Relaxed crystal structures

Rb2OsO4 (I4/mmm), relaxed in r2SCAN:
{"group": "I4/mmm", "cell": {"a": 3.902, "c": 14.248}, "sites": [["Os", "2a", 0, 0, 0], ["O", "4c", 0, 0.5, 0], ["O", "4e", 0, 0, 0.131], ["Rb", "4e", 0, 0, 0.3429]]}

Rb2TeO4 (I4/mmm), relaxed in r2SCAN:
{"group": "I4/mmm", "cell": {"a": 4.008, "c": 14.065}, "sites": [["Te", "2a", 0, 0, 0], ["O", "4c", 0, 0.5, 0], ["O", "4e", 0, 0, 0.1318], ["Rb", "4e", 0, 0, 0.3406]]}

Rb2IrO4 (I4/mmm), relaxed in r2SCAN:
{"group": "I4/mmm", "cell": {"a": 3.948, "c": 14.129}, "sites": [["Ir", "2a", 0, 0, 0], ["O", "4c", 0, 0.5, 0], ["O", "4e", 0, 0, 0.1328], ["Rb", "4e", 0, 0, 0.3451]]}

Rb2LiCuO2 (I4/mmm), relaxed in r2SCAN:
{"group": "I4/mmm", "cell": {"a": 5.918, "c": 7.085}, "sites": [["Cu", "2a", 0, 0, 0], ["Li", "2b", 0, 0, 0.5], ["O", "4e", 0, 0, 0.2523], ["Rb", "4d", 0, 0.5, 0.25]]}

Rb2NaAuO2 (I4/mmm), relaxed in r2SCAN:
{"group": "I4/mmm", "cell": {"a": 5.842, "c": 8.257}, "sites": [["Au", "2a", 0, 0, 0], ["Na", "2b", 0, 0, 0.5], ["O", "4e", 0, 0, 0.2423], ["Rb", "4d", 0, 0.5, 0.25]]}

RbKGa3 (I4/mmm), relaxed in r2SCAN:
{"group": "I4/mmm", "cell": {"a": 6.141, "c": 15.088}, "sites": [["Ga", "8i", 0.2941, 0, 0], ["Ga", "4e", 0, 0, 0.1345], ["Rb", "4d", 0, 0.5, 0.25], ["K", "4e", 0, 0, 0.3925]]}

RbKInGa2 (I4/mmm), relaxed in r2SCAN:
{"group": "I4/mmm", "cell": {"a": 6.236, "c": 16.149}, "sites": [["Ga", "8i", 0.2966, 0, 0], ["In", "4e", 0, 0, 0.1355], ["Rb", "4d", 0, 0.5, 0.25], ["K", "4e", 0, 0, 0.3976]]}

RbKTlGa2 (I4/mmm), relaxed in r2SCAN:
{"group": "I4/mmm", "cell": {"a": 6.262, "c": 15.918}, "sites": [["Ga", "8i", 0.2963, 0, 0], ["Tl", "4e", 0, 0, 0.1423], ["Rb", "4d", 0, 0.5, 0.25], ["K", "4e", 0, 0, 0.3981]]}

CsKTlGa2 (I4/mmm), relaxed in r2SCAN:
{"group": "I4/mmm", "cell": {"a": 6.266, "c": 16.987}, "sites": [["Ga", "8i", 0.2968, 0, 0], ["Tl", "4e", 0, 0, 0.1333], ["Cs", "4d", 0, 0.5, 0.25], ["K", "4e", 0, 0, 0.4042]]}

CsRbInGa2 (I4/mmm), relaxed in r2SCAN:
{"group": "I4/mmm", "cell": {"a": 6.268, "c": 17.398}, "sites": [["Ga", "8i", 0.296, 0, 0], ["In", "4e", 0, 0, 0.126], ["Cs", "4d", 0, 0.5, 0.25], ["Rb", "4e", 0, 0, 0.3991]]}
